Relaxed surfaces of Cu3InO6 (Cmmm)

Miller indices refer to the conventional cell with roughly a = 6.9 Å, b = 9.7 Å, c = 3.2 Å. A slab's termination, or an adsorbate's site, needn't be the most stable one. Unless it was free, the lattice is the bulk crystal's, which may come from another functional.

A (021) slab (12 Cu, 4 In and 24 O atoms), relaxed in r2SCAN with the first 20 atoms held:
40
Lattice="6.6934 0 0 -3.1788 5.8905 0 0 0 23.5745" pbc="T T F"
O -0.768 2.904 9.801
O 0.595 5.187 9.801
O -2.346 5.394 9.959
Cu 2.386 0.573 10.472
In 5.733 0.573 10.472
Cu 0.797 3.518 10.472
Cu 4.144 3.518 10.472
O 3.94 1.643 10.985
O 0.999 1.85 11.143
O 2.362 4.133 11.143
O 2.299 0.176 12.431
O 4.452 3.784 12.431
O 6.052 0.383 12.59
Cu 0.912 1.453 13.103
In 4.259 1.453 13.103
Cu -0.677 4.398 13.103
Cu 2.67 4.398 13.103
O 2.466 2.522 13.616
O -0.475 2.729 13.774
O 0.887 5.012 13.774
O -0.772 4.454 7.182
O 0.621 1.969 7.261
O 2.077 4.408 7.261
Cu 2.261 2.645 7.748
Cu -1.034 2.649 7.755
In -2.573 5.529 7.801
Cu 0.693 5.542 7.755
O 5.355 0.799 8.136
O 2.541 0.901 8.299
O 3.928 3.226 8.299
O 0.758 1.124 15.276
O 2.885 4.69 15.276
O 4.637 1.227 15.438
Cu -0.573 2.374 15.819
In 2.692 2.387 15.774
Cu -2.141 5.271 15.827
Cu 1.154 5.267 15.819
O 2.677 0.056 16.313
O 4.737 3.507 16.313
O 0.892 3.462 16.393

A (021) slab (12 Cu, 4 In and 24 O atoms), relaxed in r2SCAN with the first 23 atoms held:
40
Lattice="6.6934 0 0 -3.1788 5.8905 0 0 0 23.5745" pbc="T T F"
O -0.772 4.454 5.932
O 0.621 1.969 6.011
O 2.077 4.408 6.011
Cu -1.034 2.649 6.505
Cu 2.261 2.645 6.498
Cu 0.693 5.542 6.505
In -2.573 5.529 6.551
O 5.355 0.799 6.886
O 2.541 0.901 7.049
O 3.928 3.226 7.049
O -0.768 2.904 8.551
O 0.595 5.187 8.551
O -2.346 5.394 8.709
Cu 2.386 0.573 9.222
In 5.733 0.573 9.222
Cu 0.797 3.518 9.222
Cu 4.144 3.518 9.222
O 3.94 1.643 9.735
O 0.999 1.85 9.893
O 2.362 4.133 9.893
O 2.299 0.176 11.181
O 4.452 3.784 11.181
O 6.052 0.383 11.34
Cu -0.636 4.373 11.728
Cu 0.92 1.457 11.838
Cu 2.669 4.389 11.838
In 4.279 1.44 11.881
O -0.448 2.701 12.349
O 0.925 5.002 12.349
O 2.496 2.505 12.418
O 0.742 1.137 13.996
O 2.866 4.698 13.996
O 4.642 1.224 14.148
Cu -0.58 2.38 14.513
In 2.691 2.388 14.533
Cu -2.16 5.282 14.536
Cu 1.144 5.27 14.513
O 2.67 0.062 15.004
O 4.728 3.511 15.004
O 0.871 3.474 15.079

A (021) slab with Cl added as an adsorbate (1 Cl, 12 Cu, 4 In and 24 O atoms, net moment 1 μB), relaxed in r2SCAN with the first 23 atoms held:
41
Lattice="6.6934 0 0 -3.1788 5.8905 0 0 0 23.5745" pbc="T T F"
O -0.772 4.454 5.932
O 0.621 1.969 6.011
O 2.077 4.408 6.011
Cu -1.034 2.649 6.505
Cu 2.261 2.645 6.498
Cu 0.693 5.542 6.505
In -2.573 5.529 6.551
O 5.355 0.799 6.886
O 2.541 0.901 7.049
O 3.928 3.226 7.049
O -0.768 2.904 8.551
O 0.595 5.187 8.551
O -2.346 5.394 8.709
Cu 2.386 0.573 9.222
In 5.733 0.573 9.222
Cu 0.797 3.518 9.222
Cu 4.144 3.518 9.222
O 3.94 1.643 9.735
O 0.999 1.85 9.893
O 2.361 4.133 9.893
O 2.299 0.176 11.181
O 4.452 3.784 11.181
O 6.052 0.383 11.34
Cu -0.64 4.373 11.725
Cu 0.937 1.446 11.847
In 4.236 1.408 11.885
Cu 2.68 4.374 11.85
O -0.44 2.696 12.346
O 0.933 4.992 12.298
O 2.498 2.502 12.461
O 0.779 1.136 13.923
O 2.884 4.692 13.917
O 4.67 1.204 14.071
Cu -0.554 2.407 14.355
Cu -2.132 5.278 14.405
Cu 1.157 5.264 14.422
In 2.745 2.351 14.663
O 2.687 0.013 14.848
O -1.896 3.534 14.782
O 0.815 3.512 14.882
Cl 2.706 2.576 17.027

A (021) slab with Cl added as an adsorbate (1 Cl, 12 Cu, 4 In and 24 O atoms, net moment 1 μB), relaxed in r2SCAN with the first 23 atoms held:
41
Lattice="6.6934 0 0 -3.1788 5.8905 0 0 0 23.5745" pbc="T T F"
O -0.772 4.454 5.932
O 0.621 1.969 6.011
O 2.077 4.408 6.011
Cu -1.034 2.649 6.505
Cu 2.261 2.645 6.498
Cu 0.693 5.542 6.505
In -2.573 5.529 6.551
O 5.355 0.799 6.886
O 2.541 0.901 7.049
O 3.928 3.226 7.049
O -0.768 2.904 8.551
O 0.595 5.187 8.551
O -2.346 5.394 8.709
Cu 2.386 0.573 9.222
In 5.733 0.573 9.222
Cu 0.797 3.518 9.222
Cu 4.144 3.518 9.222
O 3.94 1.643 9.735
O 0.999 1.85 9.893
O 2.361 4.133 9.893
O 2.299 0.176 11.181
O 4.452 3.784 11.181
O 6.052 0.383 11.34
Cu -0.645 4.371 11.753
Cu 2.681 4.404 11.826
Cu 0.919 1.451 11.856
In 4.275 1.458 11.885
O 2.47 2.523 12.385
O -0.456 2.692 12.378
O 0.913 5.003 12.402
O 2.975 4.735 13.838
O 0.853 1.082 14.037
O 4.516 1.229 14.101
Cu 1.087 5.231 14.41
Cu -0.603 2.334 14.51
In 2.737 2.608 14.496
Cu -2.164 5.224 14.616
O 0.834 3.455 15.013
O 4.703 3.472 15.134
O -0.553 5.573 15.587
Cl 2.567 1.008 16.636

A (021) slab with Cl added as an adsorbate (1 Cl, 12 Cu, 4 In and 24 O atoms, net moment 1 μB), relaxed in r2SCAN with the first 23 atoms held:
41
Lattice="6.6934 0 0 -3.1788 5.8905 0 0 0 23.5745" pbc="T T F"
O -0.772 4.454 5.932
O 0.621 1.969 6.011
O 2.077 4.408 6.011
Cu -1.034 2.649 6.505
Cu 2.261 2.645 6.498
Cu 0.693 5.542 6.505
In -2.573 5.529 6.551
O 5.355 0.799 6.886
O 2.541 0.901 7.049
O 3.928 3.226 7.049
O -0.768 2.904 8.551
O 0.595 5.187 8.551
O -2.346 5.394 8.709
Cu 2.386 0.573 9.222
In 5.733 0.573 9.222
Cu 0.797 3.518 9.222
Cu 4.144 3.518 9.222
O 3.94 1.643 9.735
O 0.999 1.85 9.893
O 2.361 4.133 9.893
O 2.299 0.176 11.181
O 4.452 3.784 11.181
O 6.052 0.383 11.34
Cu -0.643 4.375 11.75
Cu 2.678 4.397 11.83
Cu 0.919 1.453 11.853
In 4.284 1.458 11.882
O 2.478 2.514 12.394
O -0.451 2.701 12.372
O 0.912 5.008 12.401
O 2.968 4.702 13.846
O 0.819 1.088 13.978
O 4.564 1.246 14.109
Cu 1.144 5.223 14.438
Cu -0.578 2.348 14.517
In 2.754 2.536 14.508
Cu -2.165 5.237 14.577
O 0.889 3.428 15.075
O 4.737 3.498 15.146
O -0.548 5.875 15.397
Cl -0.522 5.579 17.066

A (021) slab with Cl added as an adsorbate (1 Cl, 12 Cu, 4 In and 24 O atoms, net moment 3 μB), relaxed in r2SCAN with the first 23 atoms held:
41
Lattice="6.6934 0 0 -3.1788 5.8905 0 0 0 23.5745" pbc="T T F"
O -0.772 4.454 5.932
O 0.621 1.969 6.011
O 2.077 4.408 6.011
Cu -1.034 2.649 6.505
Cu 2.261 2.645 6.498
Cu 0.693 5.542 6.505
In -2.573 5.529 6.551
O 5.355 0.799 6.886
O 2.541 0.901 7.049
O 3.928 3.226 7.049
O -0.768 2.904 8.551
O 0.595 5.187 8.551
O -2.346 5.394 8.709
Cu 2.386 0.573 9.222
In 5.733 0.573 9.222
Cu 0.797 3.518 9.222
Cu 4.144 3.518 9.222
O 3.94 1.643 9.735
O 0.999 1.85 9.893
O 2.361 4.133 9.893
O 2.299 0.176 11.181
O 4.452 3.784 11.181
O 6.052 0.383 11.34
Cu -0.666 4.381 11.811
Cu 2.678 4.395 11.842
Cu 0.927 1.454 11.854
In 4.276 1.483 11.869
O 2.482 2.529 12.384
O 0.914 4.988 12.411
O -0.469 2.716 12.504
O 0.863 1.063 13.8
O 2.911 4.698 13.856
O 4.557 1.184 14.009
Cu 1.15 5.242 14.413
Cu -0.542 2.305 14.49
In 2.745 2.373 14.543
Cu -2.135 5.246 14.471
O 0.964 3.493 14.996
O 4.681 3.494 14.974
O -0.488 5.837 15.017
Cl -0.35 1.189 16.45

A (021) slab with Cl added as an adsorbate (1 Cl, 12 Cu, 4 In and 24 O atoms, net moment 1 μB), relaxed in r2SCAN with the first 23 atoms held:
41
Lattice="6.6934 0 0 -3.1788 5.8905 0 0 0 23.5745" pbc="T T F"
O -0.772 4.454 5.932
O 0.621 1.969 6.011
O 2.077 4.408 6.011
Cu -1.034 2.649 6.505
Cu 2.261 2.645 6.498
Cu 0.693 5.542 6.505
In -2.573 5.529 6.551
O 5.355 0.799 6.886
O 2.541 0.901 7.049
O 3.928 3.226 7.049
O -0.768 2.904 8.551
O 0.595 5.187 8.551
O -2.346 5.394 8.709
Cu 2.386 0.573 9.222
In 5.733 0.573 9.222
Cu 0.797 3.518 9.222
Cu 4.144 3.518 9.222
O 3.94 1.643 9.735
O 0.999 1.85 9.893
O 2.362 4.133 9.893
O 2.299 0.176 11.181
O 4.452 3.784 11.181
O 6.052 0.383 11.34
Cu -0.658 4.375 11.788
Cu 2.672 4.388 11.848
Cu 0.924 1.458 11.856
In 4.272 1.463 11.876
O 2.487 2.523 12.401
O 0.922 4.992 12.358
O -0.466 2.717 12.492
O 0.819 1.091 13.827
O 2.9 4.708 13.898
O 4.567 1.187 14.018
Cu -0.544 2.332 14.492
Cu -2.14 5.285 14.492
Cu 1.161 5.267 14.458
In 2.717 2.346 14.558
O 4.684 3.508 14.91
O 2.679 0.01 15.027
O 0.964 3.506 15.016
Cl -0.409 1.253 16.477
